Relaxed structures from a DFT study of self-trapped holes (a peroxide at charge +2) in amorphous In-Ga-Zn oxide (In:Ga:Zn = 4:1:1)

They can include metastable forms and reference structures, such as a clean host or a free molecule. Learned potentials proposed many of the starting structures, and made any amorphous part.

A periodic cell (Ga12In48O102Zn12, charge +2), relaxed in r2SCAN:
174
Lattice="13.1748 0 0 0 13.1748 0 0 0 13.1748" pbc="T T T"
O 2.056 10.765 0.034
In 1.083 4.1 0.113
In 8.876 4.914 0.166
O 10.173 3.119 0.399
Ga 11.421 10.084 0.535
In 4.514 4.723 0.627
Ga 1.35 6.952 0.552
O 12.737 8.712 0.589
Zn 9.565 1.185 0.826
O 1.886 2.16 0.756
O 9.696 9.851 0.878
In 5.673 12.614 0.936
O 2.463 5.406 1.018
O 9.924 6.717 1.002
Zn 0.729 11.919 1.129
Ga 6.751 2.374 1.233
O 4.047 8.666 1.209
Ga 3.111 10.21 1.503
O 7.486 8.302 1.642
O 7.529 11.985 1.75
O 12.311 10.903 1.924
In 11.46 2.814 2.009
O 5.482 3.481 1.995
O 4.4 11.403 2.089
O 11.044 0.828 2.186
O 8.346 2.031 2.237
O 8.148 4.993 2.203
O 1.45 7.681 2.196
O 4.811 6.15 2.257
Ga 0.262 9.157 2.398
O 5.805 0.884 2.495
O 0.048 3.739 2.462
In 8.476 10.29 2.533
In 5.577 8.175 2.57
O 1.659 10.444 2.673
In 1.335 1.997 2.787
In 8.824 6.93 2.78
O 0.708 13.17 2.752
In 2.893 6.545 3.162
In 7.997 0.261 3.288
In 6.271 4.915 3.288
In 11.624 12.364 3.289
O 3.208 2.525 3.446
Zn 8.987 3.669 3.447
O 6.481 9.824 3.63
O 9.569 11.916 3.695
Ga 4.577 1.353 3.761
O 9.326 8.752 3.806
O 12.637 8.56 3.93
O 10.789 3.225 4.052
O 6.792 6.937 4.101
In 5.272 11.463 4.067
O 4.061 7.943 4.338
In 1.633 12.029 4.278
O 9.871 5.997 4.363
O 3.718 12.911 4.401
In 12.659 4.238 4.641
O 1.834 5.453 4.568
O 0.848 2.605 4.849
O 7.624 4.082 4.754
O 6.799 12.653 4.806
O 4.768 4.783 4.923
In 11.105 7.497 4.966
O 12.704 11.518 4.952
In 2.922 3.691 5.129
In 7.6 8.704 5.087
O 5.258 2.04 5.306
O 8.788 1.028 5.426
O 2.144 10.378 5.512
Zn 9.075 12.121 5.603
In 5.252 6.628 5.738
In 0.255 9.482 5.651
Zn 8.648 5.524 5.862
O 12.407 5.891 5.871
O 1.561 0.149 6.016
Zn 6.127 3.728 5.957
O 8.113 10.464 6.117
In 10.183 2.368 6.184
In 3.676 9.133 6.15
O 4.779 11.023 6.16
In 6.77 0.944 6.365
Ga 0.463 1.625 6.393
O 11.469 8.902 6.434
O 12.108 3.229 6.634
O 8.803 7.659 6.556
O 5.939 8.538 6.558
In 3.508 12.751 6.64
O 11.973 0.764 6.668
In 1.53 6.091 6.703
O 2.196 4.09 6.993
O 6.792 5.648 6.978
O 3.619 7.017 7.029
O 0.906 8.008 7.007
O 10.263 11.623 7.131
In 12.306 11.96 7.074
O 9.498 4.223 7.198
In 9.621 9.545 7.33
In 6.47 10.755 7.438
O 6.582 2.771 7.615
O 5 0.576 7.685
In 11.668 4.906 7.809
O 0.259 10.411 7.849
O 7.428 12.714 7.854
In 7.254 7.527 8.029
O 9.775 1.338 8.265
O 0.831 1.706 8.302
O 3.337 9.329 8.3
In 12.435 8.284 8.366
O 2.594 12.134 8.39
Zn 4.828 2.427 8.485
In 7.72 4.278 8.541
Zn 9.262 12.513 8.533
O 0.548 5.566 8.62
O 11.115 6.617 8.733
Ga 1.941 10.423 8.689
In 11.841 1.588 8.792
Ga 3.916 7.654 8.816
O 7.697 9.498 8.758
In 1.349 3.647 8.975
O 10.706 9.275 9.025
O 5.609 11.366 9.31
Ga 6.082 13.143 9.276
O 3.311 3.079 9.441
O 8.119 6.195 9.436
O 12.106 3.525 9.546
O 5.676 7.656 9.504
O 12.434 12.866 9.559
In 1.316 13.092 9.638
O 3.042 6.458 9.819
Ga 9.045 1.625 9.948
O 5.893 4.404 10.027
O 5.254 1.383 10.216
O 8.363 3.257 10.299
O 0.153 8.253 10.266
O 7.642 0.515 10.414
In 9.911 6.594 10.377
O 9.681 11.931 10.352
In 6.26 9.777 10.498
O 1.695 10.891 10.501
In 1.082 6.457 10.61
In 3.826 4.723 10.697
In 10.055 9.931 10.782
O 10.671 1.493 10.854
In 6.448 6.202 10.917
Zn 3.6 1.844 11.137
O 1.936 1.002 11.243
O 1.672 4.498 11.188
O 4.419 9.332 11.305
In 6.509 2.618 11.401
In 11.242 3.381 11.543
In 11.389 12.728 11.531
Zn 3.382 10.92 11.613
O 8.064 9.911 11.671
O 10.489 5.244 11.83
O 10.382 8.08 11.76
In 0.656 9.573 11.847
O 11.814 10.605 11.956
In 8.068 12.284 11.967
O 4.386 3.28 12.217
O 4.743 6.145 12.217
O 7.965 6.541 12.188
O 6.073 11.448 12.174
O 4.774 12.234 12.159
O 1.975 7.835 12.256
Zn 3.968 7.942 12.515
Ga 0.84 1.28 12.697
O 12.812 2.718 12.69
O 13.056 12.945 12.847
O 13.168 5.963 12.934
O 9.767 12.844 12.937
O 7.183 3.704 13.042
O 6.72 1.04 13.074
Zn 11.48 6.868 13.074
In 8.632 8.297 13.076

A periodic cell (Ga12In48O102Zn12, charge +2), relaxed in HSE06:
174
Lattice="13.1748 0 0 0 13.1748 0 0 0 13.1748" pbc="T T T"
In 1.116 4.095 -0.001
O 2.067 10.766 0.025
In 8.882 4.923 0.181
O 10.214 3.12 0.439
Ga 1.348 6.923 0.541
Ga 11.431 10.073 0.54
In 4.494 4.753 0.625
O 12.745 8.71 0.597
Zn 9.572 1.185 0.805
O 1.825 2.192 0.788
O 9.701 9.851 0.869
In 5.695 12.643 0.926
O 2.451 5.378 0.968
O 9.919 6.721 0.998
Zn 0.727 11.921 1.144
Ga 6.73 2.39 1.239
O 4.064 8.692 1.209
Ga 3.131 10.235 1.488
O 7.489 8.308 1.62
O 7.515 11.99 1.778
O 12.31 10.892 1.933
O 5.482 3.532 1.979
In 11.388 2.794 2.107
O 4.418 11.428 2.067
O 11.029 0.804 2.204
O 8.329 2.022 2.234
O 8.142 5.024 2.207
O 1.472 7.676 2.171
O 4.787 6.179 2.252
Ga 0.283 9.146 2.39
O 5.786 0.911 2.489
In 8.471 10.294 2.518
O 13.136 3.668 2.616
In 5.591 8.188 2.553
O 1.669 10.448 2.651
O 0.721 0 2.782
In 1.305 2.006 2.821
In 8.835 6.952 2.778
In 2.91 6.609 3.183
In 7.995 0.261 3.284
In 6.257 4.955 3.277
In 11.612 12.339 3.288
Zn 8.912 3.655 3.441
O 3.177 2.502 3.482
O 6.476 9.826 3.617
O 9.561 11.929 3.701
Ga 4.559 1.337 3.769
O 9.29 8.775 3.783
O 12.677 8.539 3.932
In 5.292 11.467 4.043
O 10.686 3.203 4.106
O 6.783 6.953 4.089
O 4.086 7.975 4.336
In 1.653 12.004 4.267
O 9.877 6.038 4.367
O 3.739 12.881 4.394
O 1.903 5.514 4.586
In 12.555 4.124 4.729
O 7.597 4.132 4.754
O 6.804 12.656 4.793
O 4.773 4.797 4.909
O 12.709 11.5 4.935
O 0.854 2.605 4.951
In 11.184 7.445 4.964
In 2.916 3.732 5.11
In 7.589 8.709 5.074
O 5.262 2.025 5.299
O 8.747 1.047 5.454
O 2.143 10.341 5.486
Zn 9.035 12.124 5.603
In 5.246 6.636 5.734
In 0.266 9.463 5.655
Zn 6.111 3.725 5.936
Zn 8.624 5.566 5.865
O 12.419 5.83 5.878
O 1.634 0.104 5.99
In 3.7 9.146 6.14
O 8.104 10.45 6.114
O 4.795 11.023 6.152
In 10.04 2.43 6.254
In 6.744 0.936 6.363
Ga 0.546 1.528 6.425
O 11.462 8.878 6.411
O 5.933 8.543 6.548
O 8.769 7.665 6.555
O 12.07 0.715 6.747
O 11.96 3.2 6.68
In 1.534 6.096 6.685
In 3.538 12.716 6.651
O 2.272 4.136 6.995
O 6.749 5.678 6.994
O 3.616 7.051 7.008
O 0.855 7.979 7.011
In 12.279 11.905 7.025
O 10.248 11.609 7.119
O 9.416 4.264 7.227
In 9.615 9.528 7.299
In 6.477 10.752 7.435
O 6.563 2.785 7.596
O 5 0.563 7.694
O 0.247 10.409 7.839
O 7.428 12.706 7.827
In 11.663 4.891 7.853
In 7.239 7.539 8.026
O 9.787 1.331 8.277
O 0.877 1.732 8.313
O 3.311 9.336 8.279
In 12.414 8.273 8.366
O 2.562 12.145 8.385
Zn 4.836 2.412 8.486
In 7.657 4.302 8.547
Zn 9.263 12.505 8.537
O 0.554 5.541 8.603
O 7.681 9.499 8.744
Ga 1.925 10.433 8.688
In 11.857 1.594 8.776
O 11.124 6.598 8.77
Ga 3.926 7.675 8.791
In 1.412 3.666 8.931
O 10.695 9.268 8.992
O 5.622 11.366 9.3
Ga 6.106 13.137 9.277
O 8.104 6.212 9.438
O 3.335 3.081 9.459
O 12.051 3.515 9.54
O 5.673 7.674 9.5
O 12.473 12.954 9.669
In 1.338 13.109 9.668
O 3.064 6.47 9.791
Ga 9.03 1.619 9.95
O 5.889 4.45 10.043
O 5.306 1.398 10.216
O 8.286 3.221 10.265
O 0.161 8.26 10.252
O 9.743 11.896 10.343
O 7.681 0.427 10.378
In 9.889 6.565 10.386
In 6.274 9.786 10.488
O 1.702 10.877 10.5
In 1.114 6.485 10.556
In 3.843 4.746 10.687
In 10.115 9.908 10.773
O 10.617 1.499 10.893
In 6.445 6.242 10.923
Zn 3.637 1.848 11.137
O 1.696 4.542 11.133
O 2.018 0.926 11.302
O 4.451 9.341 11.312
In 6.497 2.659 11.423
In 11.237 3.367 11.541
O 8.102 9.898 11.632
Zn 3.4 10.922 11.61
In 11.396 12.745 11.553
O 10.389 8.058 11.743
O 10.451 5.209 11.826
In 0.671 9.568 11.845
In 8.118 12.207 11.906
O 11.837 10.598 11.967
O 4.384 3.316 12.214
O 4.748 6.16 12.216
O 7.965 6.552 12.187
O 1.964 7.824 12.249
O 6.111 11.442 12.165
O 4.842 12.203 12.158
O 12.887 2.726 12.534
Zn 3.964 7.96 12.518
Ga 0.859 1.27 12.697
O 9.751 12.828 12.928
O 13.046 12.963 12.884
O 13.159 5.936 12.954
O 6.671 1.086 13.072
O 7.221 3.705 13.052
Zn 11.48 6.851 13.073
In 8.645 8.299 13.066

A periodic cell (Ga12In48O102Zn12, charge +1, net moment 1 μB), relaxed in r2SCAN:
174
Lattice="13.1748 0 0 0 13.1748 0 0 0 13.1748" pbc="T T T"
In 1.112 4.097 0.128
O 1.968 10.686 0.108
In 8.893 4.838 0.184
O 10.199 3.1 0.418
Ga 1.358 6.941 0.548
Ga 11.397 10.084 0.517
In 4.554 4.693 0.633
O 12.691 8.701 0.596
O 1.928 2.14 0.728
O 9.658 9.839 0.805
In 5.633 12.465 0.778
Zn 9.664 1.186 0.909
O 2.503 5.413 1.011
O 9.946 6.664 1.028
Zn 0.71 11.941 1.083
Ga 6.733 2.285 1.207
O 3.957 8.531 1.281
O 7.492 8.232 1.645
Ga 3.067 10.121 1.551
O 7.482 11.928 1.767
O 12.301 10.919 1.897
In 11.53 2.861 1.991
O 5.505 3.432 2.008
O 4.434 11.249 2.059
O 11.153 0.863 2.222
O 8.338 1.981 2.235
O 8.154 4.949 2.218
O 1.372 7.64 2.203
O 4.847 6.101 2.282
O 5.765 0.81 2.358
O 0.121 3.768 2.419
Ga 0.226 9.147 2.395
In 8.479 10.251 2.499
In 5.588 8.139 2.576
O 0.752 13.133 2.715
In 1.347 1.97 2.752
In 8.828 6.883 2.801
O 1.653 10.368 2.752
In 2.909 6.584 3.111
In 7.963 0.202 3.248
In 6.282 4.865 3.313
In 11.655 12.362 3.308
Zn 8.973 3.602 3.446
O 3.21 2.489 3.453
O 6.504 9.779 3.624
Ga 4.61 1.326 3.689
O 9.59 11.912 3.662
O 9.335 8.735 3.787
O 12.608 8.601 3.949
O 10.804 3.253 4.016
In 5.296 11.428 4.018
O 6.805 6.906 4.126
O 4.071 7.937 4.348
In 1.667 12.014 4.26
O 3.763 12.878 4.342
O 9.886 6.004 4.395
O 1.851 5.494 4.522
In 12.649 4.238 4.662
O 0.783 2.577 4.778
O 7.648 4.074 4.786
O 6.805 12.629 4.79
O 4.769 4.75 4.96
In 11.092 7.531 4.981
O 12.731 11.541 4.979
In 2.888 3.718 5.077
In 7.616 8.695 5.092
O 5.375 2.014 5.195
O 8.807 1.03 5.404
O 2.165 10.406 5.561
Zn 9.113 12.127 5.578
In 5.245 6.619 5.742
In 0.26 9.515 5.663
O 1.657 0.201 5.94
Zn 8.643 5.548 5.878
O 12.41 5.907 5.874
Zn 6.127 3.699 5.971
O 8.135 10.476 6.081
O 4.808 11.012 6.145
In 10.156 2.405 6.179
In 3.683 9.132 6.174
In 6.803 0.941 6.337
Ga 0.521 1.616 6.358
O 11.459 8.93 6.454
O 12.038 0.757 6.647
O 12.059 3.246 6.645
O 8.804 7.671 6.571
O 5.931 8.535 6.557
In 3.534 12.718 6.613
In 1.481 6.105 6.663
O 1.959 4.055 6.857
O 6.775 5.679 7
O 3.605 7.005 7.039
O 0.89 8.021 6.996
O 10.252 11.664 7.149
In 12.3 11.962 7.144
O 9.485 4.257 7.214
In 9.613 9.572 7.361
In 6.495 10.778 7.426
O 5.016 0.581 7.64
O 6.598 2.762 7.627
In 11.665 4.941 7.824
O 0.278 10.413 7.866
O 7.441 12.731 7.851
In 7.235 7.586 8.05
O 9.818 1.355 8.208
O 0.867 1.712 8.264
O 3.322 9.32 8.33
In 12.428 8.316 8.388
O 2.587 12.151 8.369
Zn 4.794 2.387 8.48
In 7.683 4.335 8.534
O 0.557 5.597 8.628
Zn 9.254 12.525 8.575
In 11.89 1.609 8.73
O 7.732 9.559 8.703
Ga 1.95 10.448 8.737
O 11.091 6.647 8.769
Ga 3.899 7.631 8.824
In 1.359 3.659 8.953
O 10.764 9.418 9.04
Ga 6.085 0.007 9.246
O 3.364 3.32 9.18
O 5.61 11.403 9.3
O 8.087 6.253 9.438
O 12.142 3.529 9.535
O 5.652 7.748 9.55
O 12.466 12.876 9.512
In 1.374 13.157 9.653
Ga 9.107 1.766 9.854
O 3.105 6.448 9.897
O 5.935 4.415 10.075
O 5.21 1.371 10.219
O 0.227 8.275 10.238
O 7.672 0.708 10.323
O 8.462 3.387 10.278
In 9.876 6.531 10.423
O 9.598 11.924 10.414
O 1.693 10.961 10.536
In 1.123 6.457 10.608
In 6.202 9.865 10.569
In 3.825 4.6 10.721
O 10.693 1.495 10.808
In 9.966 9.889 10.809
In 6.429 6.257 10.93
O 1.956 1.257 11.128
O 1.677 4.484 11.196
In 6.542 2.656 11.33
In 11.29 3.366 11.533
O 8.008 9.431 11.527
O 4.39 9.508 11.499
In 11.416 12.71 11.476
Zn 3.846 1.344 11.698
O 10.437 8.031 11.763
In 0.651 9.581 11.839
Zn 3.342 11.104 11.761
O 10.536 5.211 11.859
O 11.79 10.599 11.936
In 8.116 12.637 11.992
O 4.75 6.135 12.239
O 8.005 6.4 12.184
O 6.446 11.446 12.166
O 4.414 3.193 12.255
O 1.967 7.837 12.26
Zn 3.954 7.948 12.502
O 4.112 12.732 12.467
Ga 0.882 1.314 12.622
O 12.812 2.714 12.741
O 13.138 12.946 12.731
O 0.012 5.945 12.934
O 6.78 0.99 12.997
O 7.198 3.628 13.049
O 9.879 12.885 12.971
Zn 11.504 6.859 13.085
In 8.656 8.166 13.092

A periodic cell (Ga12In48O102Zn12, charge +1, net moment 1 μB), relaxed in HSE06:
174
Lattice="13.1748 0 0 0 13.1748 0 0 0 13.1748" pbc="T T T"
In 1.134 4.101 0.036
O 1.96 10.665 0.11
In 8.896 4.846 0.184
O 10.238 3.128 0.473
Ga 1.348 6.918 0.536
Ga 11.397 10.089 0.52
In 4.523 4.711 0.627
O 12.677 8.699 0.606
O 1.874 2.182 0.76
O 9.661 9.83 0.808
In 5.614 12.477 0.787
Zn 9.716 1.202 0.913
O 2.487 5.394 0.98
O 9.93 6.669 1.016
Zn 0.713 11.94 1.095
Ga 6.737 2.273 1.189
O 3.966 8.538 1.287
Ga 3.071 10.122 1.546
O 7.491 8.238 1.636
O 7.441 11.907 1.795
O 12.297 10.915 1.906
O 5.533 3.472 1.958
In 11.49 2.881 2.077
O 4.439 11.237 2.068
O 8.332 1.952 2.231
O 8.152 4.969 2.211
O 1.389 7.648 2.176
O 5.748 0.835 2.345
O 11.183 0.873 2.254
O 4.83 6.117 2.273
Ga 0.229 9.138 2.39
In 8.469 10.244 2.486
O 0.062 3.728 2.583
In 5.6 8.147 2.566
O 1.652 10.363 2.741
O 0.782 13.135 2.74
In 1.327 1.977 2.784
In 8.837 6.897 2.793
In 2.926 6.646 3.109
In 7.948 0.186 3.234
In 6.275 4.892 3.287
In 11.648 12.35 3.306
Zn 8.909 3.575 3.424
O 3.195 2.475 3.476
O 6.502 9.771 3.625
Ga 4.594 1.304 3.695
O 9.585 11.933 3.662
O 9.311 8.748 3.769
O 12.635 8.577 3.954
In 5.314 11.42 4.008
O 10.72 3.242 4.069
O 6.805 6.912 4.115
In 1.691 11.98 4.247
O 4.096 7.963 4.338
O 3.784 12.849 4.34
O 9.886 6.043 4.395
O 1.926 5.56 4.529
In 12.576 4.135 4.737
O 7.628 4.104 4.771
O 6.807 12.628 4.779
O 0.807 2.562 4.868
O 4.784 4.761 4.938
In 2.891 3.765 5.044
In 11.143 7.498 4.983
O 12.731 11.52 4.963
In 7.615 8.696 5.083
O 5.375 1.995 5.186
O 8.772 1.048 5.436
O 2.164 10.36 5.537
Zn 9.087 12.134 5.581
In 5.242 6.625 5.725
In 0.267 9.495 5.665
O 1.716 0.13 5.926
Zn 6.117 3.688 5.938
Zn 8.619 5.58 5.864
O 12.422 5.851 5.871
O 8.132 10.467 6.084
O 4.82 11.008 6.149
In 10.025 2.476 6.222
In 3.705 9.138 6.164
In 6.781 0.933 6.332
Ga 0.602 1.512 6.374
O 11.45 8.916 6.443
O 5.931 8.534 6.546
In 1.477 6.119 6.63
O 8.781 7.681 6.573
In 3.563 12.684 6.632
O 12.123 0.712 6.693
O 11.938 3.224 6.689
O 2.038 4.114 6.849
O 6.744 5.708 7.007
O 3.607 7.04 7.012
O 0.835 7.999 7.004
O 10.245 11.653 7.15
In 12.283 11.917 7.095
O 9.413 4.294 7.227
In 9.604 9.563 7.345
In 6.505 10.782 7.422
O 5.02 0.568 7.648
O 6.576 2.776 7.604
O 7.445 12.725 7.827
In 11.675 4.931 7.855
O 0.265 10.415 7.868
In 7.225 7.588 8.04
O 9.84 1.359 8.215
O 0.912 1.734 8.254
O 3.298 9.325 8.315
In 12.404 8.32 8.396
O 2.564 12.163 8.375
Zn 4.803 2.378 8.489
In 7.629 4.361 8.521
O 0.563 5.577 8.612
Zn 9.259 12.531 8.584
In 11.912 1.622 8.691
O 7.707 9.551 8.695
Ga 1.939 10.46 8.743
O 11.105 6.63 8.781
Ga 3.904 7.645 8.794
In 1.41 3.678 8.892
O 10.719 9.379 9.037
Ga 6.114 0.006 9.244
O 3.379 3.316 9.198
O 5.642 11.406 9.306
O 8.074 6.272 9.446
O 12.116 3.517 9.528
O 5.648 7.757 9.542
O 12.493 12.959 9.591
In 1.387 0.005 9.671
Ga 9.107 1.779 9.846
O 3.122 6.453 9.86
O 5.92 4.455 10.077
O 5.256 1.379 10.223
O 8.381 3.366 10.227
O 0.219 8.275 10.235
O 7.709 0.655 10.284
In 9.869 6.53 10.411
O 9.64 11.92 10.424
In 6.217 9.832 10.527
O 1.699 10.947 10.541
In 1.155 6.482 10.552
In 3.831 4.612 10.716
In 9.978 9.894 10.817
O 10.639 1.517 10.856
In 6.421 6.279 10.933
O 1.987 1.229 11.163
O 1.693 4.532 11.165
In 6.53 2.696 11.316
In 11.297 3.368 11.525
O 4.437 9.525 11.519
O 8.011 9.462 11.536
In 11.43 12.73 11.491
Zn 3.886 1.31 11.728
O 10.416 8.022 11.748
O 10.481 5.181 11.828
In 0.66 9.58 11.836
Zn 3.359 11.122 11.777
O 11.801 10.598 11.944
In 8.162 12.686 11.981
O 4.426 3.212 12.249
O 4.743 6.141 12.231
O 7.966 6.407 12.211
O 1.953 7.822 12.249
O 6.558 11.391 12.167
Zn 3.947 7.967 12.502
O 4.141 12.724 12.506
Ga 0.89 1.315 12.633
O 12.848 2.735 12.667
O 13.128 12.964 12.768
O 6.792 0.954 12.991
O 7.275 3.564 13.028
O 13.161 5.922 12.976
O 9.898 12.883 12.988
Zn 11.499 6.876 13.093
In 8.646 8.171 13.082
